Relaxed surfaces of MnAl5Ga4Co10 (I4/m)

Miller indices refer to the conventional cell with roughly a = 8.9 Å, c = 5.8 Å. A slab's termination, or an adsorbate's site, needn't be the most stable one. Unless it was free, the lattice is the bulk crystal's, which may come from another functional.

A (132) slab (20 Al, 40 Co, 16 Ga and 4 Mn atoms, net moment 27.6 μB), relaxed in RPBE:
80
Lattice="7.0642 0 0 -2.2747 16.6786 0 0 0 20.4638" pbc="T T F"
Ga 1.106 1.669 6.988
Ga 3.608 4.956 6.977
Ga 5.906 8.333 6.988
Ga 3.572 14.949 7.038
Mn 5.895 3.315 7.135
Al 1.211 6.634 7.115
Al 3.552 9.969 7.084
Al 1.217 11.649 7.144
Al -1.126 13.313 7.061
Al 1.209 16.665 7.09
Co 3.575 7.462 7.234
Co 1.194 9.141 7.231
Co -1.148 10.813 7.227
Co 3.571 12.47 7.233
Co 1.222 14.154 7.228
Co -1.151 15.831 7.22
Co 5.874 0.752 7.255
Co 3.471 2.487 7.262
Co 1.232 4.146 7.257
Co 5.909 5.851 7.257
Co 2.323 0.816 9.219
Ga 4.701 1.651 9.193
Co -0.003 2.479 9.211
Al 2.347 3.318 9.238
Co 4.722 4.145 9.21
Al 0.025 4.99 9.213
Co 2.38 5.809 9.227
Al 4.745 6.643 9.214
Co 0.025 7.483 9.228
Ga 2.374 8.291 9.221
Co 4.734 9.144 9.237
Al 0.022 9.988 9.192
Co 2.386 10.813 9.234
Ga 4.726 11.657 9.208
Co 0.038 12.491 9.223
Mn 2.397 13.318 9.178
Co 4.746 14.153 9.225
Ga 0.061 14.982 9.203
Co 2.413 15.806 9.22
Al 4.766 16.641 9.228
Co 3.544 2.469 11.245
Al 5.89 3.323 11.235
Co 1.179 4.158 11.244
Co 5.911 5.811 11.239
Co 3.555 7.473 11.241
Co 1.206 9.15 11.23
Co -1.142 10.82 11.227
Ga 1.218 11.672 11.243
Co 3.567 12.481 11.236
Co 1.212 14.155 11.237
Al 1.245 16.646 11.226
Co 5.87 0.806 11.253
Ga 1.166 1.634 11.271
Ga 3.531 4.981 11.26
Mn 1.195 6.645 11.285
Ga 5.93 8.306 11.255
Al 3.57 9.975 11.272
Al -1.153 13.321 11.25
Al 3.567 14.974 11.25
Co -1.13 15.818 11.254
Co 2.396 0.798 13.202
Co -0.007 2.533 13.208
Co 4.743 4.133 13.244
Co 2.37 5.81 13.236
Co 0.021 7.494 13.231
Co 4.74 9.151 13.237
Co 2.399 10.823 13.233
Co 0.017 12.502 13.23
Co 4.748 14.113 13.206
Co 2.36 15.817 13.207
Al 2.376 8.315 13.32
Al 2.382 13.33 13.349
Mn 4.761 16.648 13.329
Al 2.384 3.299 13.373
Ga 0.02 5.015 13.426
Al 4.718 6.651 13.403
Al 0.04 9.994 13.38
Ga 4.761 1.616 13.475
Ga 4.751 11.631 13.476
Ga -0.016 15.008 13.487

A (132) slab with H added as an adsorbate (20 Al, 40 Co, 16 Ga, 1 H and 4 Mn atoms, net moment 27.2 μB), relaxed in RPBE with the first 40 atoms held:
81
Lattice="7.0642 0 0 -2.2747 16.6786 0 0 0 20.4638" pbc="T T F"
Ga 1.106 1.669 5.738
Ga 3.608 4.956 5.727
Ga 5.906 8.333 5.738
Al 3.552 9.969 5.834
Al -1.126 13.313 5.811
Ga 3.572 14.949 5.788
Al 1.209 16.665 5.84
Mn 5.895 3.315 5.885
Al 1.211 6.634 5.865
Al 1.217 11.649 5.894
Co 5.874 0.752 6.005
Co 3.471 2.487 6.012
Co 1.232 4.146 6.007
Co 5.909 5.851 6.007
Co 3.575 7.462 5.984
Co 1.194 9.141 5.981
Co -1.148 10.813 5.977
Co 3.571 12.47 5.983
Co 1.222 14.154 5.978
Co -1.151 15.831 5.97
Ga 4.701 1.651 7.943
Al 0.022 9.988 7.942
Mn 2.397 13.318 7.928
Co 2.323 0.816 7.969
Co -0.003 2.479 7.961
Al 2.347 3.318 7.988
Co 4.722 4.145 7.96
Al 0.025 4.99 7.963
Co 2.38 5.809 7.977
Al 4.745 6.643 7.964
Co 0.025 7.483 7.978
Ga 2.374 8.291 7.971
Co 4.734 9.144 7.987
Co 2.386 10.813 7.984
Ga 4.726 11.657 7.958
Co 0.038 12.491 7.973
Co 4.746 14.153 7.975
Ga 0.061 14.982 7.953
Co 2.413 15.806 7.97
Al 4.766 16.641 7.978
Co 5.867 0.803 10.001
Ga 1.169 1.638 10.008
Co 3.55 2.473 9.997
Al 5.909 3.313 9.991
Co 1.192 4.16 9.998
Ga 3.546 4.986 10.011
Co 5.92 5.811 9.989
Mn 1.2 6.65 10.032
Co 3.559 7.477 9.993
Ga -1.13 8.307 10.007
Co 1.207 9.154 9.981
Al 3.571 9.978 10.023
Co -1.143 10.819 9.979
Ga 1.214 11.675 9.994
Co 3.562 12.481 9.983
Al -1.159 13.321 10.001
Co 1.205 14.157 9.983
Al 3.558 14.975 10.008
Co -1.139 15.818 10.003
Al 1.229 16.655 9.984
Co 2.357 0.842 11.995
Co 0.05 2.508 12.002
Co 4.791 4.126 11.984
Co 2.385 5.826 11.983
Co 0.031 7.494 11.983
Co 4.746 9.149 11.989
Co 2.396 10.829 11.982
Co 0.007 12.51 11.976
Co 4.734 14.102 11.962
Co 2.324 15.829 11.955
Al 2.43 3.339 12.112
Al 4.732 6.648 12.15
Al 2.382 8.324 12.071
Al 0.041 10 12.133
Al 2.365 13.338 12.097
Mn 4.725 16.616 12.102
Ga 4.772 1.618 12.241
Ga 0.048 5.01 12.178
Ga 4.747 11.625 12.223
Ga -0.041 15.024 12.242
H 0.984 1.366 12.89

A (132) slab with H added as an adsorbate (20 Al, 40 Co, 16 Ga, 1 H and 4 Mn atoms, net moment 26.8 μB), relaxed in RPBE with the first 40 atoms held:
81
Lattice="7.0642 0 0 -2.2747 16.6786 0 0 0 20.4638" pbc="T T F"
Ga 1.106 1.669 5.738
Ga 3.608 4.956 5.727
Ga 5.906 8.333 5.738
Al 3.552 9.969 5.834
Al -1.126 13.313 5.811
Ga 3.572 14.949 5.788
Al 1.209 16.665 5.84
Mn 5.895 3.315 5.885
Al 1.211 6.634 5.865
Al 1.217 11.649 5.894
Co 5.874 0.752 6.005
Co 3.471 2.487 6.012
Co 1.232 4.146 6.007
Co 5.909 5.851 6.007
Co 3.575 7.462 5.984
Co 1.194 9.141 5.981
Co -1.148 10.813 5.977
Co 3.571 12.47 5.983
Co 1.222 14.154 5.978
Co -1.151 15.831 5.97
Ga 4.701 1.651 7.943
Al 0.022 9.988 7.942
Mn 2.397 13.318 7.928
Co 2.323 0.816 7.969
Co -0.003 2.479 7.961
Al 2.347 3.318 7.988
Co 4.722 4.145 7.96
Al 0.025 4.99 7.963
Co 2.38 5.809 7.977
Al 4.745 6.643 7.964
Co 0.025 7.483 7.978
Ga 2.374 8.291 7.971
Co 4.734 9.144 7.987
Co 2.386 10.813 7.984
Ga 4.726 11.657 7.958
Co 0.038 12.491 7.973
Co 4.746 14.153 7.975
Ga 0.061 14.982 7.953
Co 2.413 15.806 7.97
Al 4.766 16.641 7.978
Co 5.869 0.805 10.002
Ga 1.163 1.636 10.022
Co 3.54 2.467 9.996
Al 5.887 3.321 9.984
Co 1.172 4.16 9.997
Ga 3.52 4.977 10.013
Co 5.898 5.81 9.992
Mn 1.183 6.65 10.034
Co 3.55 7.471 10.001
Ga 5.929 8.306 9.982
Co 1.207 9.157 9.987
Al 3.584 9.97 10.025
Co -1.131 10.821 9.986
Ga 1.233 11.678 9.993
Co 3.578 12.48 9.987
Al -1.148 13.322 10
Co 1.217 14.157 9.987
Al 3.571 14.973 10.002
Co -1.129 15.82 10.004
Al 1.245 16.646 9.979
Co 2.393 0.798 11.954
Co -0.014 2.535 11.959
Co 4.733 4.115 11.991
Co 2.337 5.812 11.989
Co -0.03 7.525 11.986
Co 4.786 9.107 12.003
Co 2.44 10.812 11.984
Co 0.027 12.51 11.975
Co 4.754 14.11 11.959
Co 2.365 15.813 11.959
Al 2.373 3.3 12.124
Al 4.683 6.606 12.134
Al 2.37 8.313 12.084
Al 0.085 10.036 12.112
Al 2.393 13.323 12.099
Mn 4.762 16.647 12.078
Ga 4.759 1.607 12.227
Ga -0.003 5.027 12.182
Ga 4.777 11.619 12.24
Ga -0.012 15.011 12.235
H -0.985 8.538 12.969

A (132) slab with N added as an adsorbate (20 Al, 40 Co, 16 Ga, 4 Mn and 1 N atoms, net moment 25.5 μB), relaxed in RPBE with the first 40 atoms held:
81
Lattice="7.0642 0 0 -2.2747 16.6786 0 0 0 20.4638" pbc="T T F"
Ga 1.106 1.669 5.738
Ga 3.608 4.956 5.727
Ga 5.906 8.333 5.738
Al 3.552 9.969 5.834
Al -1.126 13.313 5.811
Ga 3.572 14.949 5.788
Al 1.209 16.665 5.84
Mn 5.895 3.315 5.885
Al 1.211 6.634 5.865
Al 1.217 11.649 5.894
Co 5.874 0.752 6.005
Co 3.471 2.487 6.012
Co 1.232 4.146 6.007
Co 5.909 5.851 6.007
Co 3.575 7.462 5.984
Co 1.194 9.141 5.981
Co -1.148 10.813 5.977
Co 3.571 12.47 5.983
Co 1.222 14.154 5.978
Co -1.151 15.831 5.97
Ga 4.701 1.651 7.943
Al 0.022 9.988 7.942
Mn 2.397 13.318 7.928
Co 2.323 0.816 7.969
Co -0.003 2.479 7.961
Al 2.347 3.318 7.988
Co 4.722 4.145 7.96
Al 0.025 4.99 7.963
Co 2.38 5.809 7.977
Al 4.745 6.643 7.964
Co 0.025 7.483 7.978
Ga 2.374 8.291 7.971
Co 4.734 9.144 7.987
Co 2.386 10.813 7.984
Ga 4.726 11.657 7.958
Co 0.038 12.491 7.973
Co 4.746 14.153 7.975
Ga 0.061 14.982 7.953
Co 2.413 15.806 7.97
Al 4.766 16.641 7.978
Co 5.893 0.799 10.017
Ga 1.184 1.641 10.023
Co 3.554 2.464 9.984
Al 5.898 3.325 9.988
Co 1.185 4.154 9.994
Ga 3.534 4.979 10.008
Co 5.911 5.809 9.988
Mn 1.193 6.638 10.033
Co 3.55 7.467 9.992
Ga 5.92 8.305 10.008
Co 1.194 9.142 9.982
Al 3.559 9.967 10.018
Co -1.161 10.821 9.982
Ga 1.196 11.662 9.994
Co 3.566 12.479 10.009
Al -1.167 13.335 10.006
Co 1.204 14.167 10.002
Al 3.565 14.963 9.966
Co -1.131 15.835 10.018
Al 1.265 16.648 9.986
Co 2.407 0.767 11.968
Co 0.004 2.504 11.969
Co 4.741 4.132 11.988
Co 2.368 5.787 11.986
Co 0.002 7.474 11.983
Co 4.707 9.136 11.992
Co 2.359 10.757 11.979
Co -0.078 12.482 11.982
Mn 0.031 0.031 12.092
Al 2.392 3.288 12.124
Al 2.354 8.277 12.07
Al -0.001 9.972 12.128
Al 2.272 13.193 12.079
Co 4.612 14.142 12.058
Co 2.452 15.708 12.05
Ga 4.753 1.634 12.184
Ga 0.02 5.002 12.171
Al 4.709 6.64 12.152
Ga 4.681 11.608 12.25
Ga 0.006 14.972 12.194
N 3.95 15.503 13.034

A (132) slab with N added as an adsorbate (20 Al, 40 Co, 16 Ga, 4 Mn and 1 N atoms, net moment 26.9 μB), relaxed in RPBE with the first 40 atoms held:
81
Lattice="7.0642 0 0 -2.2747 16.6786 0 0 0 20.4638" pbc="T T F"
Ga 1.106 1.669 5.738
Ga 3.608 4.956 5.727
Ga 5.906 8.333 5.738
Al 3.552 9.969 5.834
Al -1.126 13.313 5.811
Ga 3.572 14.949 5.788
Al 1.209 16.665 5.84
Mn 5.895 3.315 5.885
Al 1.211 6.634 5.865
Al 1.217 11.649 5.894
Co 5.874 0.752 6.005
Co 3.471 2.487 6.012
Co 1.232 4.146 6.007
Co 5.909 5.851 6.007
Co 3.575 7.462 5.984
Co 1.194 9.141 5.981
Co -1.148 10.813 5.977
Co 3.571 12.47 5.983
Co 1.222 14.154 5.978
Co -1.151 15.831 5.97
Ga 4.701 1.651 7.943
Al 0.022 9.988 7.942
Mn 2.397 13.318 7.928
Co 2.323 0.816 7.969
Co -0.003 2.479 7.961
Al 2.347 3.318 7.988
Co 4.722 4.145 7.96
Al 0.025 4.99 7.963
Co 2.38 5.809 7.977
Al 4.745 6.643 7.964
Co 0.025 7.483 7.978
Ga 2.374 8.291 7.971
Co 4.734 9.144 7.987
Co 2.386 10.813 7.984
Ga 4.726 11.657 7.958
Co 0.038 12.491 7.973
Co 4.746 14.153 7.975
Ga 0.061 14.982 7.953
Co 2.413 15.806 7.97
Al 4.766 16.641 7.978
Al 1.205 16.675 9.944
Co 5.838 0.798 10.029
Ga 1.132 1.634 10.01
Co 3.524 2.483 9.985
Al 5.88 3.323 9.992
Co 1.171 4.156 9.991
Ga 3.522 4.989 10.006
Co 5.908 5.807 9.989
Mn 1.195 6.644 10.031
Co 3.556 7.473 9.993
Ga -1.126 8.297 10.002
Co 1.214 9.149 9.98
Al 3.583 9.973 10.026
Co -1.125 10.805 9.973
Ga 1.246 11.673 9.981
Co 3.604 12.489 10.024
Al -1.111 13.3 9.971
Co 1.231 14.183 10.013
Al 3.568 14.97 10.021
Co -1.147 15.803 10.02
Co 2.3 0.804 11.939
Co -0.028 2.489 11.969
Co 4.715 4.152 11.981
Co 2.354 5.81 11.986
Co 0.026 7.479 11.981
Co 4.758 9.114 11.98
Co 2.423 10.831 11.979
Co 0.073 12.472 11.956
Co 4.901 13.944 12.029
Co 2.163 15.963 12.021
Al 2.355 3.305 12.127
Al 2.382 8.316 12.072
Al 0.065 9.975 12.137
Al 2.395 13.33 12.094
Mn 4.721 16.595 12.14
Ga 4.7 1.692 12.221
Ga 0.006 4.993 12.17
Al 4.714 6.642 12.158
Ga 4.8 11.538 12.263
Ga -0.021 14.982 12.255
N 3.568 15.003 12.503
